Relaxed surfaces of B6MoO12 (R-3)

Miller indices refer to the conventional cell with roughly a = 11.1 Å, c = 5.7 Å. A slab's termination, or an adsorbate's site, needn't be the most stable one. Unless it was free, the lattice is the bulk crystal's, which may come from another functional.

A (02-21) slab with B4Mo2O12 beyond the crystal's formula (B40Mo8O84), relaxed in r2SCAN:
132
Lattice="7.419 0 0 1.5188 14.7601 0 0 0 29.9889" pbc="T T F"
O 4.139 3.282 8.295
O 4.9 10.663 8.297
O 4.051 5.94 8.883
O 4.811 13.321 8.871
O 1.753 4.676 9.175
O 2.511 12.06 9.175
B 4.283 7.203 9.325
B 5.041 14.583 9.318
Mo 3.536 4.225 9.52
O 7.326 6.059 9.547
Mo 4.295 11.61 9.518
O 8.082 13.438 9.547
O 2.507 0.71 9.562
O 3.27 8.093 9.565
O 4.781 0.238 9.655
O 5.543 7.618 9.66
B 0.666 5 9.951
B 1.422 12.379 9.95
B 6.605 6.981 10.234
B 7.36 14.361 10.232
O 2.82 2.837 10.646
O 3.582 10.222 10.647
B 2.709 1.492 10.689
B 3.471 8.877 10.691
O 4.817 4.47 10.917
O 5.57 11.868 10.918
O 7.75 4.274 11.031
O 8.504 11.647 11.026
O 6.922 7.351 11.507
O 7.676 14.733 11.505
O 2.802 0.861 11.902
O 3.561 8.249 11.906
O 7.551 2.174 12.091
B 0.59 3.461 12.083
B 4.729 5.098 12.129
O 8.313 9.552 12.094
B 1.352 10.839 12.08
B 5.489 12.482 12.138
O 3.656 5.907 12.389
B 3.002 7.097 12.408
O 4.419 13.287 12.422
B 3.761 14.475 12.413
O 1.743 7.135 12.896
O 2.498 14.516 12.891
Mo 6.799 0.753 13.097
O 5.684 4.869 13.064
Mo 7.562 8.131 13.1
O 6.452 12.245 13.063
O 1.182 3.987 13.196
O 1.949 11.369 13.189
O 5.215 1.749 13.377
O 5.977 9.127 13.378
O 3.344 3.122 13.679
O 4.108 10.501 13.682
B 3.972 1.938 13.898
B 4.733 9.316 13.898
B 2.198 3.763 14.064
O 6.788 6.709 14.073
B 2.96 11.143 14.062
O 7.544 14.092 14.072
B 6.218 5.477 14.166
B 6.979 12.857 14.167
O 3.37 0.938 14.62
O 4.131 8.314 14.617
O 7.511 1.508 14.672
O 8.272 8.887 14.675
O 2.099 4.286 15.317
O 2.856 11.667 15.314
O 6.24 4.856 15.369
O 6.997 12.24 15.372
B 3.392 0.317 15.823
B 4.15 7.697 15.822
B 7.412 2.031 15.924
O 3.584 6.462 15.917
B 8.168 9.411 15.927
O 4.341 13.845 15.916
B 5.638 3.856 16.091
B 6.395 11.238 16.091
O 6.266 2.672 16.31
O 7.021 10.053 16.307
O 4.395 4.044 16.612
O 5.152 11.427 16.611
O 1.009 1.807 16.793
O 1.761 9.185 16.8
O 3.926 0.925 16.925
Mo 2.811 5.041 16.892
O 4.676 8.309 16.926
Mo 3.567 12.423 16.889
O 1.212 6.038 17.098
O 1.966 13.419 17.093
B 7.367 6.079 17.576
O 6.71 7.267 17.567
B 8.126 13.457 17.581
O 7.473 14.647 17.6
B 4.88 0.696 17.86
B 1.6 2.333 17.906
O 2.059 3.62 17.897
B 5.639 8.072 17.851
B 2.358 9.715 17.909
O 2.815 11.003 17.894
O 6.808 4.933 18.087
O 7.568 12.305 18.083
O 3.453 5.821 18.483
O 4.207 13.203 18.482
O 1.86 1.52 18.957
O 2.625 8.907 18.963
O 4.792 1.324 19.072
O 5.559 8.686 19.071
O 6.789 2.957 19.343
B 6.901 4.302 19.3
O 7.547 10.332 19.342
B 7.658 11.677 19.298
B 3.768 6.193 19.757
B 4.524 13.574 19.755
B 1.525 0.794 20.038
B 2.288 8.175 20.039
O 4.829 5.556 20.333
O 5.586 12.936 20.329
O 7.102 5.084 20.427
O 3.047 7.116 20.442
O 7.858 12.461 20.424
O 3.803 14.495 20.442
Mo 6.074 1.569 20.469
Mo 6.833 8.944 20.47
B 6.088 5.971 20.671
B 6.845 13.352 20.664
O 0.438 1.118 20.814
O 1.198 8.494 20.814
O 6.318 7.233 21.118
O 7.077 14.614 21.106
O 5.471 2.512 21.694
O 6.228 9.891 21.691

A (02-21) slab with B2Mo2O8 beyond the crystal's formula (B38Mo8O80), relaxed in r2SCAN:
126
Lattice="7.419 0 0 -1.5188 14.7601 0 0 0 28.6928" pbc="T T F"
O 0.291 0.371 7.583
O -0.634 8.794 7.75
O 5.287 12.602 8.628
O 6.111 6.099 8.677
O 3.653 14.666 8.656
B 4.228 0.861 8.823
O 4.58 2.188 8.759
Mo 5.539 14.434 8.938
Mo -0.498 7.72 9.023
O 4.307 10.503 9.017
O 2.927 0.515 9.051
O 1.287 7.44 9.346
O 3.469 8.33 9.336
B 5.229 11.448 9.362
B 6.04 4.94 9.468
O 4.833 4.368 9.551
B 4.399 3.074 9.775
B 3.615 9.624 9.791
B 2.56 7.462 9.878
O -0.313 13.95 9.953
B 0.965 14.407 10.004
O -0.246 4.51 10.076
O 6.85 1.031 10.284
O 6.115 11.198 10.348
O 6.186 8.359 10.569
O 3.838 2.713 10.948
O 2.807 6.577 10.866
O 3.057 9.96 10.976
O 1.754 14.01 11.045
B 0.261 4.399 11.343
B -0.583 11.611 11.421
B 6.231 0.889 11.493
O 1.499 3.893 11.516
O 0.736 11.286 11.489
B 2.933 13.674 11.632
B 3.828 6.241 11.728
B 5.546 8.225 11.794
O 3.992 14.516 11.769
O 4.836 7.103 12.044
O 3.078 12.398 12.097
O 3.809 5.023 12.293
O 6.409 1.862 12.422
O -0.476 4.819 12.425
Mo 2.234 10.766 12.515
O -1.228 12.174 12.488
Mo 2.976 3.335 12.559
O 5.696 9.226 12.672
O 2.152 1.651 12.827
O 0.323 7.001 12.806
O 1.381 9.091 12.898
O -0.537 14.394 12.947
B 2.098 0.353 13.216
B -0.276 5.857 13.286
B 1.334 7.798 13.282
B -1.062 13.199 13.361
B 5.799 2.362 13.537
O 4.487 2.718 13.524
O 3.726 10.206 13.563
B 5.009 9.815 13.708
O 1.668 14.526 13.818
O 2.331 7.228 14.02
O 2.16 4.012 14.134
O 1.426 11.503 14.056
O 6.69 5.796 14.559
O 5.905 13.065 14.637
O 6.519 2.579 14.672
O 5.664 10.042 14.875
B 2.323 14.753 14.984
O 3.606 14.362 15.129
O 4.363 7.09 15.169
B 3.051 7.445 15.156
B 0.975 11.369 15.332
B 0.097 2.01 15.411
B 1.707 3.951 15.407
B -0.666 9.455 15.477
O 0.45 10.174 15.746
O 0.051 0.717 15.795
O 1.108 2.806 15.887
O -0.721 8.157 15.866
O 3.154 0.582 16.021
Mo 5.874 6.473 16.134
O 1.14 12.394 16.205
Mo 5.098 13.802 16.178
O 1.907 4.989 16.268
O 2.441 7.946 16.27
O 5.042 4.785 16.4
O 4.015 2.705 16.649
O 4.254 12.17 16.596
B 3.304 1.583 16.898
O 3.34 10.051 16.924
B 5.022 3.567 16.965
B 4.398 10.894 17.061
O -0.068 5.915 17.177
B 2.619 8.919 17.2
O -0.824 13.282 17.204
B 1.17 5.408 17.35
B 0.496 12.957 17.272
O 5.577 10.557 17.648
O 5.013 7.095 17.745
O 4.275 14.608 17.717
O 6.043 3.23 17.827
O 2.664 1.449 18.124
O 1.217 13.37 18.345
O 2 8.777 18.409
O 1.677 5.298 18.617
B 6.366 10.161 18.689
O 0.226 10.618 18.74
B 6.29 2.345 18.815
B 5.236 0.184 18.902
B 4.451 6.734 18.918
O 4.018 5.44 19.142
B 2.81 4.868 19.225
O 0.144 2.368 19.346
B 2.103 13.12 19.331
O 5.381 1.477 19.357
O 5.923 9.293 19.642
Mo 1.929 2.088 19.67
O 3.024 14.065 19.675
Mo 1.793 10.134 19.755
O 4.27 7.619 19.934
B 4.622 8.946 19.869
O 2.739 3.708 20.016
O 3.679 9.902 20.036
O 2.045 11.965 20.065
O 2.065 1.014 20.943
O 1.14 9.437 21.11

A (02-21) slab with B2Mo2O8 beyond the crystal's formula (B38Mo8O80, net moment 1.9 μB), relaxed in r2SCAN:
126
Lattice="7.419 0 0 -1.5188 14.7601 0 0 0 28.6928" pbc="T T F"
O 0.318 0.278 7.531
O -0.467 8.87 7.74
O 6.094 6.057 8.606
O 5.288 12.549 8.647
O 3.689 14.666 8.603
B 4.264 0.858 8.809
O 4.624 2.179 8.784
Mo 5.557 14.377 8.9
O 2.966 0.502 9.036
Mo -0.618 7.761 8.982
O 4.316 10.466 9.081
O 3.209 8.409 9.328
B 6.03 4.941 9.414
B 5.27 11.387 9.381
O 4.814 4.372 9.569
O 1.098 7.377 9.621
B 4.379 3.089 9.769
B 3.569 9.618 9.843
O -0.282 13.918 9.894
O -0.262 4.476 10.037
B 2.398 7.498 9.97
B 0.995 14.375 9.964
O 6.889 0.978 10.239
O 6.234 11.145 10.297
O 5.93 8.322 10.546
O 3.743 2.737 10.913
O 2.84 6.642 10.93
O 1.767 13.942 11.003
O 3.138 9.971 11.088
B 0.217 4.449 11.307
B 6.24 0.881 11.436
B -0.53 11.567 11.407
O 1.461 3.957 11.551
O 0.785 11.241 11.563
B 2.938 13.663 11.632
O 3.983 14.525 11.736
B 3.827 6.283 11.795
B 5.481 8.236 11.828
O 4.799 7.127 12.24
O 3.087 12.414 12.17
O 6.387 1.896 12.324
O 3.793 5.019 12.294
O 6.886 4.903 12.367
O -1.217 12.176 12.421
Mo 2.941 3.365 12.537
Mo 2.288 10.762 12.594
O 5.728 9.25 12.691
O 2.103 1.681 12.809
O 0.352 7.032 12.845
O -0.589 14.417 12.877
O 1.459 9.092 13.001
B 2.04 0.378 13.178
B -0.295 5.897 13.27
B -1.09 13.21 13.29
B 1.366 7.79 13.359
B 5.783 2.38 13.451
O 4.464 2.704 13.453
O 3.786 10.246 13.636
B 5.071 9.826 13.745
O 1.595 14.531 13.782
O 2.179 4.005 14.147
O 2.327 7.194 14.123
O 1.471 11.496 14.132
O 6.672 5.803 14.545
O 6.523 2.614 14.57
O 5.861 13.071 14.56
O 5.736 10.037 14.911
B 2.26 14.742 14.948
O 3.545 14.322 15.057
O 4.387 7.104 15.24
B 3.068 7.427 15.242
B 0.065 2.017 15.334
B 1.726 3.911 15.423
B 1.002 11.358 15.403
B -0.609 9.43 15.515
O -0.028 0.716 15.691
O 1.08 2.775 15.848
O 0.501 10.151 15.816
O -0.671 8.127 15.883
O 3.122 0.558 16.002
Mo 5.044 13.806 16.099
Mo 5.909 6.443 16.156
O 1.964 4.905 16.325
O 1.13 12.392 16.272
O 5.058 4.789 16.399
O 2.464 7.911 16.369
O 4.052 2.681 16.453
O 4.244 12.153 16.523
B 3.369 1.572 16.865
B 5.023 3.524 16.898
O 3.348 10.043 16.956
O -0.029 5.851 17.142
B 4.393 10.905 17.061
O -0.873 13.326 17.13
B 2.61 8.927 17.257
B 0.442 13.001 17.286
B 1.214 5.359 17.386
O 4.194 14.597 17.605
O 5.564 10.626 17.69
O 6.01 3.166 17.763
O 5.108 7.07 17.78
O 2.92 1.486 18.147
O 1.098 13.423 18.396
O 1.961 8.83 18.454
B 6.452 2.31 18.723
O 1.693 5.331 18.656
B 6.336 10.192 18.728
O 0.195 10.65 18.799
B 5.282 0.189 18.85
B 4.472 6.719 18.924
O 0.333 2.431 19.071
O 4.036 5.435 19.124
B 2.82 4.867 19.279
B 2.061 13.181 19.312
O 5.641 1.399 19.365
O 3.016 14.102 19.611
Mo 2.049 2.047 19.711
O 5.884 9.306 19.657
Mo 1.775 10.191 19.792
O 4.226 7.628 19.908
B 4.586 8.949 19.884
O 2.043 12.019 20.046
O 2.756 3.75 20.087
O 3.642 9.902 20.089
O 1.898 0.937 20.953
O 1.113 9.53 21.162
